Relaxed structures: Fm-3m Cu(111) on R-3m PdCoO2(0001)

9 cells of Cu(111) on 7 of PdCoO2(0001), with [1-10] along [41-50]; the film is strained by −1.6% and −1.6% in the plane and +1.1% along its normal. The learned potential PET-MAD placed the film on the substrate, for up to three pairs of terminations. DFT then relaxed up to 6 Å on each side of the interface, with the rest of the substrate held and the rest of the film rigid, and the same atoms of each slab alone.

The interface (Co14Cu54O28Pd14), relaxed in r2SCAN+rVV10:
110
Lattice="-1.4085 7.3188 0 -5.634 -4.8792 0 0 0 35.84" pbc="T T F"
O -5.633 -1.619 6.781
O -2.816 -1.619 6.781
O -4.225 0.821 6.781
O -1.407 0.821 6.781
O -5.633 3.26 6.781
O -2.816 3.26 6.781
O -1.407 5.7 6.781
Co -5.634 -3.245 7.647
Co -4.226 -0.806 7.647
Co -1.409 -0.806 7.647
Co -5.634 1.634 7.647
Co -2.817 1.634 7.647
Co -4.226 4.073 7.647
Co -1.409 4.073 7.647
O -5.633 -4.872 8.634
O -4.224 -2.432 8.634
O -5.633 0.007 8.634
O -2.816 0.007 8.634
O -4.224 2.447 8.634
O -1.407 2.447 8.634
O -2.816 4.886 8.634
Pd -5.631 -4.877 10.597
Pd -4.223 -2.437 10.597
Pd -5.631 0.003 10.597
Pd -2.814 0.003 10.597
Pd -4.223 2.442 10.597
Pd -1.406 2.442 10.597
Pd -2.814 4.882 10.597
O -4.222 -2.44 12.591
O -5.63 -0.002 12.589
O -2.812 -0.002 12.589
O -7.038 2.439 12.588
O -4.223 2.438 12.589
O -1.405 2.44 12.589
O -2.815 4.878 12.589
Co -4.22 0.812 13.549
Co -1.405 0.813 13.55
Co -1.405 5.691 13.548
Co -5.631 -1.627 13.553
Co -2.813 -1.628 13.553
Co -5.63 3.251 13.551
Co -2.814 3.251 13.551
O -5.63 -3.25 14.506
O -4.22 -0.815 14.505
O -1.403 -0.81 14.503
O -5.628 1.621 14.503
O -2.812 1.624 14.501
O -4.224 4.063 14.507
O -1.411 4.065 14.505
Pd -5.634 -3.147 16.605
Pd -4.16 -0.838 16.6
Pd -1.344 -0.779 16.602
Pd -5.629 1.548 16.604
Pd -2.786 1.584 16.619
Pd -4.316 4 16.606
Pd -1.508 4.123 16.604
Cu -4.276 -2.33 18.709
Cu -1.454 5.804 18.706
Cu -2.51 -0.659 18.766
Cu -4.797 0.196 18.765
Cu -0.609 0.847 18.798
Cu -5.205 2.644 18.772
Cu -0.943 3.279 18.81
Cu -3.245 4.221 18.79
Cu -2.908 1.795 18.987
Cu -3.845 -0.952 20.835
Cu -6.181 -0.145 20.844
Cu -6.628 2.287 20.847
Cu -4.737 3.937 20.841
Cu -2.878 5.579 20.84
Cu -5.684 -2.61 20.857
Cu -1.946 0.662 20.916
Cu -4.316 1.487 20.917
Cu -2.396 3.133 20.928
Cu -4.752 -3.664 22.93
Cu -2.882 -2.03 22.921
Cu -5.233 -1.225 22.925
Cu -0.998 -0.409 22.946
Cu -5.707 1.213 22.949
Cu -1.944 4.483 22.949
Cu -3.357 0.398 22.951
Cu -1.467 2.031 22.957
Cu -3.823 2.848 22.954
Cu -4.293 -2.313 25.021
Cu -2.415 -0.686 25.021
Cu -4.763 0.127 25.021
Cu -0.537 0.94 25.021
Cu -2.885 1.753 25.021
Cu -5.232 2.566 25.021
Cu -1.007 3.38 25.021
Cu -3.354 4.193 25.021
Cu -1.476 5.819 25.021
Cu -5.707 -2.591 27.072
Cu -3.829 -0.964 27.072
Cu -6.177 -0.151 27.072
Cu -1.951 0.662 27.072
Cu -4.299 1.475 27.072
Cu -6.646 2.288 27.072
Cu -2.421 3.102 27.072
Cu -4.768 3.915 27.072
Cu -2.89 5.541 27.072
Cu -4.768 -3.674 29.125
Cu -2.89 -2.048 29.125
Cu -5.237 -1.235 29.125
Cu -1.012 -0.421 29.125
Cu -3.36 0.392 29.125
Cu -5.707 1.205 29.125
Cu -1.481 2.018 29.125
Cu -3.829 2.831 29.125
Cu -1.951 4.458 29.125

The strained slab of Fm-3m Cu(111) alone (Cu54), relaxed in r2SCAN+rVV10:
54
Lattice="-1.4085 7.3188 0 -5.634 -4.8792 0 0 0 24" pbc="T T F"
Cu -4.291 -2.306 6.831
Cu -2.413 -0.68 6.831
Cu -4.76 0.134 6.831
Cu -0.535 0.947 6.832
Cu -2.882 1.76 6.832
Cu -5.23 2.573 6.831
Cu -1.004 3.386 6.831
Cu -3.352 4.2 6.831
Cu -1.474 5.826 6.831
Cu -5.699 -2.575 8.889
Cu -3.822 -0.948 8.889
Cu -6.169 -0.136 8.889
Cu -1.944 0.678 8.89
Cu -4.291 1.491 8.89
Cu -6.638 2.304 8.889
Cu -2.413 3.118 8.89
Cu -4.76 3.931 8.889
Cu -2.882 5.558 8.889
Cu -4.761 -3.658 10.957
Cu -2.883 -2.031 10.957
Cu -5.231 -1.218 10.957
Cu -1.005 -0.405 10.957
Cu -3.353 0.408 10.958
Cu -5.7 1.221 10.957
Cu -1.475 2.035 10.958
Cu -3.822 2.848 10.958
Cu -1.945 4.475 10.957
Cu -4.295 -2.309 13.026
Cu -2.417 -0.683 13.026
Cu -4.764 0.13 13.026
Cu -0.539 0.943 13.026
Cu -2.886 1.756 13.026
Cu -5.234 2.57 13.026
Cu -1.008 3.383 13.026
Cu -3.356 4.196 13.026
Cu -1.478 5.822 13.026
Cu -5.709 -2.588 15.077
Cu -3.831 -0.961 15.077
Cu -6.178 -0.148 15.077
Cu -1.953 0.665 15.077
Cu -4.3 1.478 15.077
Cu -6.648 2.292 15.077
Cu -2.422 3.105 15.077
Cu -4.77 3.918 15.077
Cu -2.892 5.545 15.077
Cu -4.77 -3.671 17.13
Cu -2.892 -2.045 17.13
Cu -5.239 -1.231 17.13
Cu -1.014 -0.418 17.13
Cu -3.361 0.395 17.13
Cu -5.709 1.208 17.13
Cu -1.483 2.021 17.13
Cu -3.831 2.835 17.13
Cu -1.953 4.461 17.13

The interface (Co14Cu54O28Pd14), relaxed in r2SCAN+rVV10:
110
Lattice="-1.4085 7.3188 0 -5.634 -4.8792 0 0 0 35.84" pbc="T T F"
Pd -5.624 -4.865 6.929
Pd -4.216 -2.426 6.929
Pd -5.624 0.014 6.929
Pd -2.807 0.014 6.929
Pd -4.216 2.454 6.929
Pd -1.399 2.454 6.929
Pd -2.807 4.893 6.929
O -4.228 -2.437 8.994
O -5.636 0.003 8.994
O -2.819 0.003 8.994
O -0.002 0.003 8.994
O -4.228 2.442 8.994
O -1.411 2.442 8.994
O -2.819 4.882 8.994
Co -5.637 -1.624 9.932
Co -2.82 -1.624 9.932
Co -4.229 0.815 9.932
Co -1.411 0.815 9.932
Co -5.637 3.255 9.932
Co -2.82 3.255 9.932
Co -1.411 5.695 9.932
O -5.636 -3.251 10.887
O -4.228 -0.811 10.887
O -1.411 -0.811 10.887
O -5.636 1.628 10.887
O -2.82 1.628 10.887
O -4.228 4.068 10.887
O -1.411 4.068 10.887
Pd -5.636 -3.251 12.877
Pd -4.226 -0.809 12.882
Pd -1.417 -0.814 12.882
Pd -5.639 1.625 12.877
Pd -2.817 1.621 12.882
Pd -4.227 4.064 12.878
Pd -1.412 4.066 12.881
O -5.636 -3.249 14.865
O -4.223 -0.807 14.88
O -1.423 -0.816 14.879
O -5.642 1.622 14.865
O -2.815 1.613 14.879
O -4.225 4.06 14.867
O -1.412 4.064 14.874
Co -4.226 -2.443 15.816
Co -5.638 0.001 15.823
Co -2.82 -0.003 15.842
Co -0.005 0 15.814
Co -4.231 2.434 15.815
Co -1.409 2.436 15.823
Co -2.823 4.874 15.824
O -2.814 -1.655 16.835
O -5.62 -1.614 16.828
O -4.254 0.817 16.833
O -1.392 0.83 16.831
O -5.638 3.249 16.778
O -2.818 3.225 16.829
O -1.434 5.702 16.826
Cu -4.784 -1.665 18.69
Cu -2.821 -0.023 18.723
Cu -5.08 0.809 18.694
Cu -0.973 1.517 18.696
Cu -3.259 2.504 18.69
Cu -5.637 3.232 18.709
Cu -1.406 4.039 18.719
Cu -3.812 4.924 18.695
Cu -1.821 6.411 18.692
Cu -5.63 -4.366 20.739
Cu -3.765 -2.724 20.738
Cu -6.122 -1.94 20.745
Cu -1.86 -1.09 20.746
Cu -4.225 -0.308 20.747
Cu -6.542 0.518 20.743
Cu -2.366 1.348 20.747
Cu -4.686 2.161 20.737
Cu -2.825 3.808 20.743
Cu -5.162 -3 22.824
Cu -3.28 -1.372 22.823
Cu -5.631 -0.565 22.823
Cu -1.407 0.26 22.824
Cu -3.758 1.066 22.824
Cu -6.099 1.881 22.825
Cu -1.881 2.698 22.823
Cu -4.223 3.51 22.824
Cu -2.34 5.139 22.824
Cu -4.696 -1.652 24.901
Cu -2.817 -0.026 24.901
Cu -5.165 0.787 24.901
Cu -0.939 1.601 24.901
Cu -3.287 2.414 24.901
Cu -5.635 3.227 24.901
Cu -1.409 4.04 24.901
Cu -3.756 4.853 24.901
Cu -1.878 6.48 24.901
Cu -5.64 -4.37 26.953
Cu -3.762 -2.744 26.953
Cu -6.109 -1.93 26.953
Cu -1.884 -1.117 26.953
Cu -4.231 -0.304 26.953
Cu -6.579 0.509 26.953
Cu -2.353 1.323 26.953
Cu -4.701 2.136 26.953
Cu -2.823 3.762 26.953
Cu -5.17 -3.014 29.005
Cu -3.292 -1.387 29.005
Cu -5.64 -0.574 29.005
Cu -1.414 0.239 29.005
Cu -3.762 1.052 29.005
Cu -6.109 1.865 29.005
Cu -1.884 2.679 29.005
Cu -4.231 3.492 29.005
Cu -2.353 5.118 29.005
